Relaxed crystal structures

Mg2ZnP2 (P2/m), relaxed in r2SCAN+rVV10:
{"group": "P2/m", "cell": {"a": 6.97, "b": 4.015, "c": 6.489, "beta": 89.96}, "sites": [["Mg", "1a", 0, 0, 0], ["Mg", "1e", 0.5, 0.5, 0], ["Zn", "2m", 0.333, 0, 0.6317], ["Mg", "2n", 0.8299, 0.5, 0.6393], ["P", "2m", 0.3437, 0, 0.2375], ["P", "2n", 0.8267, 0.5, 0.2398]]}

MgZn2P2 (I-42d), relaxed in r2SCAN+rVV10:
{"group": "I-42d", "cell": {"a": 5.734, "c": 11.32}, "sites": [["Mg", "4a", 0, 0, 0], ["Zn", "8c", 0, 0, 0.2546], ["P", "8d", 0.2541, 0.25, 0.125]]}

MgZn2P2 (P63mc), relaxed in r2SCAN:
{"group": "P6_3mc", "cell": {"a": 3.991, "c": 14.06}, "sites": [["P", "2a", 0, 0, 0], ["Mg", "2b", "1/3", "2/3", 0.0837], ["P", "2b", "1/3", "2/3", 0.263], ["Zn", "2a", 0, 0, 0.2554], ["Zn", "2b", "1/3", "2/3", 0.4322]]}

MgZn2P2 (R3m), relaxed in r2SCAN:
{"group": "R3m", "cell": {"a": 3.984, "c": 21.02}, "sites": [["P", "3a", 0, 0, 0], ["Mg", "3a", 0, 0, 0.3886], ["P", "3a", 0, 0, 0.5086], ["Zn", "3a", 0, 0, 0.1639], ["Zn", "3a", 0, 0, 0.6211]]}

MgZn2P2 (R3m), relaxed in r2SCAN+rVV10:
{"group": "R3m", "cell": {"a": 3.974, "c": 20.919}, "sites": [["P", "3a", 0, 0, 0], ["Mg", "3a", 0, 0, 0.3888], ["P", "3a", 0, 0, 0.5088], ["Zn", "3a", 0, 0, 0.1632], ["Zn", "3a", 0, 0, 0.6213]]}

Mg2ZnP2 (Cmc21), relaxed in r2SCAN:
{"group": "Cmc2_1", "cell": {"a": 3.815, "b": 14.684, "c": 6.437}, "sites": [["Mg", "4a", 0, 0.3014, 0.57], ["Mg", "4a", 0, 0.4583, 0.2131], ["Zn", "4a", 0, 0.0973, 0.3742], ["P", "4a", 0, 0.0626, 0.003], ["P", "4a", 0, 0.3173, -0.0222]]}

Mg2ZnP2 (P-3m1), relaxed in r2SCAN+rVV10:
{"group": "P-3m1", "cell": {"a": 4.011, "c": 13.006}, "sites": [["Mg", "1a", 0, 0, 0], ["Mg", "1b", 0, 0, 0.5], ["P", "2d", "1/3", "2/3", 0.1172], ["Mg", "2d", "2/3", "1/3", 0.1824], ["Zn", "2d", "1/3", "2/3", 0.3173], ["P", "2d", "2/3", "1/3", 0.3795]]}

ZnSi2P2 (I41/amd), relaxed in r2SCAN:
{"group": "I4_1/amd", "origin": 1, "cell": {"a": 3.77, "c": 27.091}, "sites": [["Zn", "4a", 0, 0, 0], ["P", "8e", 0, 0, 0.1988], ["Si", "8e", 0, 0, 0.4002]]}

Mg2CdP2 (P3m1), relaxed in r2SCAN+rVV10:
{"group": "P3m1", "cell": {"a": 4.15, "c": 6.634}, "sites": [["Mg", "1a", 0, 0, 0], ["Cd", "1b", "1/3", "2/3", 0.633], ["Mg", "1c", "2/3", "1/3", 0.356], ["P", "1b", "1/3", "2/3", 0.2262], ["P", "1c", "2/3", "1/3", 0.7735]]}
